Relaxed surfaces of OsMo11Si24 (P1)

Miller indices refer to the conventional cell with roughly a = 8.0 Å, b = 9.2 Å, c = 8.0 Å, alpha = 106.6°, beta = 69.8°, gamma = 73.4°. A slab's termination, or an adsorbate's site, needn't be the most stable one. Unless it was free, the lattice is the bulk crystal's, which may come from another functional.

A (101) slab (22 Mo, 2 Os and 48 Si atoms), relaxed in r2SCAN with the first 24 atoms held:
72
Lattice="9.1296 0 0 -4.5821 7.9403 0 0 0 25.7328" pbc="T T F"
Si 1.146 0.612 11.812
Si 5.693 0.615 11.814
Mo 3.437 1.941 11.83
Mo -1.112 1.951 11.816
Si 1.171 3.272 11.838
Si 5.734 3.296 11.804
Si -1.157 4.588 11.822
Si 3.396 4.574 11.838
Mo 1.103 5.913 11.843
Mo 5.716 5.905 11.816
Si -1.132 7.219 11.785
Si 3.431 7.269 11.833
Os -2.174 7.88 13.89
Mo 6.864 0.001 14.017
Si 4.582 1.282 14
Si 6.854 2.655 14.019
Mo 4.559 3.962 14.018
Si -2.281 5.235 13.995
Si 2.288 5.252 14.026
Si 0.019 6.623 14.02
Si 4.569 6.639 13.994
Si 0.022 1.304 14.073
Si 2.282 2.606 14.081
Mo 0.001 3.959 14.051
Si -0.036 6.547 7.346
Si 0.046 1.312 7.357
Si 4.614 1.376 7.372
Si 2.266 2.586 7.37
Si 6.778 2.598 7.383
Si -2.257 5.271 7.353
Si 2.358 5.26 7.396
Si 4.52 6.479 7.379
Mo 0.008 3.928 7.569
Mo -2.289 7.898 7.568
Mo 2.28 7.899 7.55
Os 4.561 3.929 7.716
Si 3.495 0.619 9.596
Si 8.038 0.62 9.591
Mo 1.162 1.949 9.641
Si -1.18 3.266 9.601
Si 1.186 4.591 9.611
Si 5.755 4.581 9.635
Mo -1.152 5.906 9.624
Si -3.488 7.243 9.594
Si 1.101 7.237 9.591
Mo 5.725 1.937 9.68
Si 3.382 3.28 9.653
Mo 3.409 5.923 9.7
Mo -1.157 5.967 16.149
Si 8.032 0.599 16.24
Mo 1.181 1.925 16.181
Mo 5.699 1.964 16.165
Si -1.173 3.333 16.231
Si 3.422 3.329 16.25
Si 1.186 4.578 16.231
Si 5.737 4.586 16.23
Mo 3.455 5.947 16.163
Si 1.115 7.298 16.224
Si 3.46 0.6 16.262
Si -3.416 7.285 16.263
Mo -1.129 1.97 18.245
Mo 1.153 5.934 18.241
Mo 3.44 1.965 18.276
Mo -3.41 5.928 18.28
Si 5.735 0.701 18.448
Si -1.119 4.671 18.442
Si 1.161 0.698 18.489
Si 1.147 3.234 18.457
Si 5.707 3.231 18.455
Si 3.446 4.675 18.462
Si -1.137 7.192 18.466
Si 3.424 7.196 18.456

A (101) slab (22 Mo, 2 Os and 48 Si atoms), relaxed in r2SCAN with the first 24 atoms held:
72
Lattice="9.1296 0 0 -4.5821 7.9403 0 0 0 25.6973" pbc="T T F"
Os -2.174 7.88 11.617
Mo 6.864 0.001 11.744
Si 4.582 1.282 11.727
Si 6.854 2.655 11.746
Mo 4.559 3.962 11.745
Si -2.281 5.235 11.722
Si 0.019 6.623 11.747
Si 4.569 6.639 11.721
Si 0.022 1.304 11.799
Si 2.282 2.606 11.807
Mo 0.001 3.959 11.778
Si 2.288 5.252 11.753
Si 3.325 0.73 13.89
Mo 5.664 2.009 13.926
Si 3.364 3.354 13.949
Si 5.689 4.676 13.935
Mo -1.194 6.018 13.923
Mo 3.424 6.014 13.943
Si 1.074 7.341 13.947
Si -3.445 7.359 13.937
Si 7.996 0.698 13.965
Si -1.205 3.365 13.96
Si 1.164 4.674 13.959
Mo 1.116 2.097 14.057
Si 3.437 0.717 7.291
Si 8.005 0.711 7.317
Si -1.109 3.233 7.323
Si 3.456 3.238 7.321
Si 1.145 4.668 7.32
Si 5.706 4.669 7.309
Si -3.404 7.199 7.286
Si 1.16 7.203 7.311
Mo 1.165 1.975 7.505
Mo 5.734 1.972 7.516
Mo -1.13 5.93 7.488
Mo 3.429 5.939 7.515
Si 1.132 0.601 9.506
Si 5.707 0.614 9.532
Si 5.744 3.332 9.536
Si -1.148 4.582 9.527
Si 3.405 4.577 9.538
Si -1.084 7.301 9.473
Si 3.453 7.304 9.531
Mo -1.101 1.969 9.614
Mo 3.438 1.959 9.603
Si 1.185 3.32 9.552
Mo -3.415 5.947 9.582
Mo 1.14 5.937 9.6
Mo 3.396 2.04 16.098
Mo 7.941 2.043 16.137
Si 5.711 3.37 16.116
Si 3.363 4.683 16.121
Mo -3.446 6.018 16.089
Mo 1.116 6.013 16.115
Si 1.07 0.71 16.209
Si 5.619 0.713 16.166
Si 1.171 3.39 16.209
Si -1.221 4.691 16.168
Si -1.145 7.35 16.165
Si 3.445 7.334 16.175
Os 4.537 4.033 18.063
Mo 2.268 0.058 18.23
Mo 6.824 0.058 18.198
Mo -0.038 4.035 18.208
Si -0.065 1.418 18.431
Si 4.506 1.471 18.398
Si 2.34 2.699 18.401
Si 6.834 2.687 18.407
Si -2.393 5.361 18.384
Si 2.226 5.375 18.401
Si -0.003 6.649 18.402
Si 4.572 6.582 18.402

A (011) slab (33 Mo, 3 Os and 72 Si atoms), relaxed in r2SCAN with the first 36 atoms held:
108
Lattice="8.0662 0 0 0.2869 13.7692 0 0 0 26.1007" pbc="T T F"
Si 0.709 1.13 11.615
Si 4.874 7.994 11.598
Mo 2.308 12.627 11.64
Si 7.44 3.424 11.652
Os 6.073 5.585 11.68
Si 3.57 10.323 11.66
Si 5.621 1.677 11.971
Si 4.305 3.932 11.989
Mo 3.037 6.24 11.992
Si 1.744 8.581 11.986
Si 0.474 10.825 11.994
Mo 7.225 13.112 11.983
Si 0.518 5.637 12.247
Si 3.174 1.049 12.3
Mo 1.838 3.323 12.324
Si 7.358 7.874 12.296
Mo 6.061 10.162 12.325
Si 4.774 12.453 12.353
Mo 7.438 1.895 13.776
Si 6.15 4.176 13.781
Si 4.796 6.495 13.815
Mo 3.54 8.794 13.777
Si 2.279 11.125 13.826
Si 0.992 13.394 13.815
Si 5.629 0.119 14.118
Mo 4.31 2.469 14.125
Si 3.001 4.738 14.128
Si 1.717 6.981 14.116
Mo 0.421 9.312 14.142
Si 7.17 11.609 14.135
Si 0.538 4.1 14.447
Mo 7.291 6.374 14.444
Si 1.853 1.771 14.503
Si 6.005 8.652 14.479
Si 4.707 10.991 14.461
Mo 3.541 13.29 14.458
Si 2.073 1.806 7.286
Si 0.684 4.227 7.323
Si 6.186 8.766 7.283
Si 4.839 11.159 7.344
Si 7.106 2.303 7.506
Mo 7.505 6.491 7.472
Si 3.219 9.289 7.545
Si 5.542 4.75 7.566
Si 1.732 11.592 7.552
Os 3.669 13.379 7.644
Mo 0.256 0.109 7.753
Mo 4.387 7.028 7.786
Si 4.478 1.805 7.941
Si 1.934 6.328 7.871
Si 6.137 13.215 7.928
Si 0.523 8.677 7.974
Mo 3.139 4.016 8.064
Mo 7.319 10.932 8.066
Si 7.457 4.91 9.342
Si 2.011 0.384 9.515
Mo 0.692 2.656 9.515
Si 6.198 7.282 9.46
Mo 4.885 9.545 9.529
Si 3.607 11.826 9.47
Si 6.977 0.835 9.75
Mo 5.667 3.148 9.793
Si 4.33 5.485 9.805
Si 3.045 7.722 9.757
Mo 1.78 10.02 9.778
Si 0.488 12.37 9.803
Si 1.859 4.86 10.099
Si 6.074 11.756 10.106
Mo 4.516 0.258 10.241
Si 3.184 2.535 10.153
Mo 0.574 7.125 10.236
Si 7.367 9.43 10.17
Os 0.953 11.874 15.811
Si 7.407 0.398 15.932
Mo 4.81 4.984 15.897
Si 3.504 7.27 15.942
Si 6.089 2.725 16.014
Si 2.183 9.588 16.003
Si 4.281 0.936 16.316
Mo 1.705 5.453 16.327
Si 0.355 7.818 16.286
Si 7.195 10.083 16.337
Mo 5.956 12.339 16.309
Si 3.029 3.182 16.373
Si 1.836 0.262 16.633
Mo 0.523 2.542 16.583
Si 5.967 7.166 16.619
Mo 4.672 9.476 16.577
Si 7.3 4.872 16.719
Si 3.455 11.786 16.707
Mo 6.154 1.192 18.027
Mo 2.207 8.084 18.017
Si 3.522 5.814 18.125
Si 7.693 12.724 18.147
Si 4.806 3.422 18.22
Mo 7.087 8.607 18.328
Si 0.88 10.287 18.302
Mo 2.967 1.662 18.359
Si 0.365 6.407 18.544
Si 5.803 10.778 18.54
Si 1.651 3.784 18.578
Mo 5.964 5.643 18.646
Mo 2.045 12.486 18.588
Si 4.659 13.202 18.597
Si 3.298 10.266 18.71
Si 0.528 1.047 18.796
Si 7.252 3.402 18.762
Si 4.661 7.933 18.807

A (1-10) slab (33 Mo, 3 Os and 72 Si atoms), relaxed in r2SCAN with the first 36 atoms held:
108
Lattice="7.9966 0 0 0.1815 13.7489 0 0 0 26.2966" pbc="T T F"
Si 6.283 13.426 11.642
Si 4.782 2.017 11.693
Mo 3.485 4.291 11.695
Si 2.235 6.61 11.692
Si 0.956 8.882 11.687
Mo 7.583 11.152 11.695
Si 2.983 0.193 12.029
Mo 4.489 11.666 12.047
Si 1.708 2.472 12.066
Mo 0.389 4.805 12.056
Si 7.101 7.11 12.059
Si 5.824 9.35 12.067
Si 4.652 6.483 12.426
Si 0.72 13.333 12.431
Mo 7.224 1.848 12.458
Si 5.944 4.142 12.471
Mo 3.397 8.816 12.531
Si 2.047 11.011 12.458
Os 4.703 0.516 13.729
Si 3.512 2.777 13.83
Si 7.624 9.661 13.839
Si 2.204 5.087 13.88
Mo 0.938 7.384 13.875
Si 6.264 11.958 13.881
Mo 1.734 1.008 14.235
Si 0.39 3.311 14.244
Si 7.126 5.568 14.244
Si 3.209 12.446 14.23
Mo 5.846 7.853 14.261
Si 4.505 10.191 14.262
Si 7.239 0.392 14.636
Mo 4.662 4.926 14.602
Si 3.377 7.228 14.648
Si 2.054 9.589 14.594
Mo 0.736 11.862 14.612
Si 5.93 2.582 14.655
Si 7.408 0.475 7.344
Si 3.52 7.322 7.303
Si 2.178 9.708 7.322
Si 6.083 2.804 7.408
Mo 4.812 5.039 7.517
Mo 0.917 11.911 7.517
Si 4.455 0.917 7.611
Si 2.899 3.295 7.603
Si 0.693 7.823 7.677
Si 6.993 10.202 7.652
Mo 5.822 12.462 7.837
Mo 1.744 5.607 7.869
Si 1.802 0.353 8.048
Si 7.295 4.905 7.966
Si 3.384 11.771 7.967
Si 5.854 7.203 8.094
Mo 0.536 2.625 8.168
Mo 4.586 9.457 8.178
Si 0.885 10.397 9.447
Si 4.786 3.515 9.456
Si 3.528 5.796 9.55
Si 7.603 12.703 9.541
Mo 6.106 1.243 9.598
Os 2.214 8.105 9.69
Si 0.39 6.28 9.828
Mo 7.157 8.571 9.829
Si 4.485 13.155 9.818
Mo 3.02 1.683 9.87
Si 1.7 4.067 9.898
Si 5.801 10.937 9.879
Si 7.235 3.454 10.183
Si 3.356 10.315 10.194
Si 0.559 1.095 10.265
Mo 5.937 5.71 10.301
Si 4.672 7.997 10.268
Mo 2.04 12.537 10.294
Mo 2.175 3.574 16.005
Si 0.916 5.859 16.008
Mo 6.284 10.437 16.001
Si 7.604 8.204 16.075
Si 4.985 12.711 16.104
Si 3.405 1.326 16.172
Si 5.766 6.383 16.407
Mo 3.214 10.949 16.424
Si 1.849 13.256 16.424
Si 0.425 1.773 16.499
Mo 7.115 4.041 16.467
Si 4.539 8.631 16.482
Mo 5.912 1.147 16.684
Mo 2.062 8.051 16.719
Si 4.634 3.454 16.837
Si 3.326 5.739 16.761
Si 7.413 12.591 16.771
Si 0.758 10.325 16.864
Os 7.647 6.67 18.003
Si 0.902 4.438 18.222
Mo 3.697 13.54 18.165
Si 6.277 8.858 18.313
Si 4.954 11.244 18.302
Si 2.159 2.011 18.371
Mo 0.33 0.26 18.473
Mo 4.47 7.124 18.465
Si 5.823 4.952 18.627
Si 7.017 2.394 18.713
Si 3.178 9.295 18.735
Si 1.906 11.82 18.722
Mo 3.29 4.235 18.781
Mo 7.415 11.034 18.801
Si 4.579 2.008 18.909
Si 0.713 8.796 18.919
Si 2.026 6.555 18.999
Si 6.112 13.34 18.966

A (02-1) slab (33 Mo, 3 Os and 72 Si atoms), relaxed in r2SCAN with the first 36 atoms held:
108
Lattice="8.0662 0 0 -0.0675 13.7191 0 0 0 26.1975" pbc="T T F"
Si 3.198 3.557 11.643
Si 4.551 5.874 11.642
Si 7.227 10.397 11.614
Mo 1.838 1.262 11.67
Mo 5.994 8.133 11.695
Si 0.471 12.72 11.689
Si 7.44 1.861 11.99
Mo 0.734 4.17 12.012
Si 2.067 6.492 11.99
Si 3.445 8.704 12.009
Mo 4.76 11.01 12.016
Si 6.083 13.322 11.984
Si 4.305 1.373 12.356
Mo 5.68 3.653 12.378
Si 7.004 5.929 12.413
Si 0.302 8.253 12.373
Mo 1.612 10.525 12.358
Si 2.934 12.806 12.397
Mo 3.254 5.079 13.789
Si 4.592 7.336 13.8
Mo 7.224 11.96 13.832
Si 0.518 0.557 13.876
Si 1.901 2.789 13.853
Si 5.913 9.653 13.86
Os 6.073 1.11 14.017
Si 7.538 3.342 14.192
Si 0.764 5.651 14.164
Mo 2.111 7.979 14.161
Si 3.448 10.272 14.165
Si 4.728 12.512 14.157
Mo 3.037 0.596 14.53
Si 4.363 2.888 14.544
Si 5.733 5.168 14.523
Si 1.65 12.065 14.514
Mo 7.049 7.457 14.584
Si 0.294 9.752 14.561
Si 4.504 2.843 7.306
Si 5.811 5.184 7.343
Si 0.559 9.582 7.333
Si 3.297 5.433 7.372
Si 4.854 8.253 7.386
Si 1.937 11.961 7.396
Mo 3.214 0.489 7.493
Mo 7.219 7.365 7.477
Si 0.627 1.155 7.556
Si 7.502 12.495 7.579
Mo 2.056 3.34 7.78
Mo 6.199 10.326 7.781
Si 0.24 5.137 7.891
Si 1.822 7.431 7.877
Si 4.34 12.034 7.947
Si 5.618 0.711 8.046
Mo 6.923 2.948 8.124
Mo 3.002 9.752 8.107
Si 5.845 6.641 9.395
Si 1.804 13.469 9.429
Si 3.198 2.023 9.531
Mo 4.491 4.362 9.526
Si 7.262 8.889 9.501
Mo 0.529 11.175 9.529
Si 2.019 4.907 9.75
Mo 7.439 0.342 9.828
Si 0.732 2.667 9.836
Si 4.83 9.532 9.835
Si 6.081 11.797 9.778
Os 3.429 7.266 9.993
Si 7.018 4.476 10.129
Si 3.002 11.308 10.143
Si 5.648 2.168 10.214
Mo 0.305 6.708 10.225
Si 1.625 8.974 10.175
Mo 4.281 13.578 10.278
Mo 0.526 1.983 15.93
Mo 4.556 8.872 15.949
Si 1.912 4.304 15.986
Si 3.274 6.628 16.045
Si 5.9 11.162 15.98
Si 7.269 13.459 16.027
Si 4.822 0.384 16.334
Si 0.809 7.208 16.321
Si 2.117 9.487 16.35
Mo 7.514 4.876 16.383
Mo 3.422 11.748 16.371
Si 6.196 2.635 16.482
Mo 4.391 4.411 16.622
Mo 0.326 11.276 16.629
Si 3.015 2.13 16.683
Si 7.016 9.001 16.673
Si 5.754 6.695 16.793
Si 1.661 13.542 16.787
Mo 5.956 12.659 18.038
Mo 1.974 5.824 18.09
Si 3.231 8.091 18.224
Si 4.629 10.432 18.209
Si 7.274 1.198 18.28
Si 0.614 3.591 18.27
Os 0.812 8.77 18.25
Mo 4.822 1.877 18.371
Si 7.713 6.563 18.634
Si 3.57 13.345 18.599
Mo 1.691 1.371 18.702
Si 6.003 4.082 18.667
Mo 5.753 8.25 18.704
Si 1.963 10.919 18.66
Si 4.447 5.985 18.84
Si 7.079 10.467 18.849
Si 0.357 12.821 18.83
Si 3.042 3.632 18.87
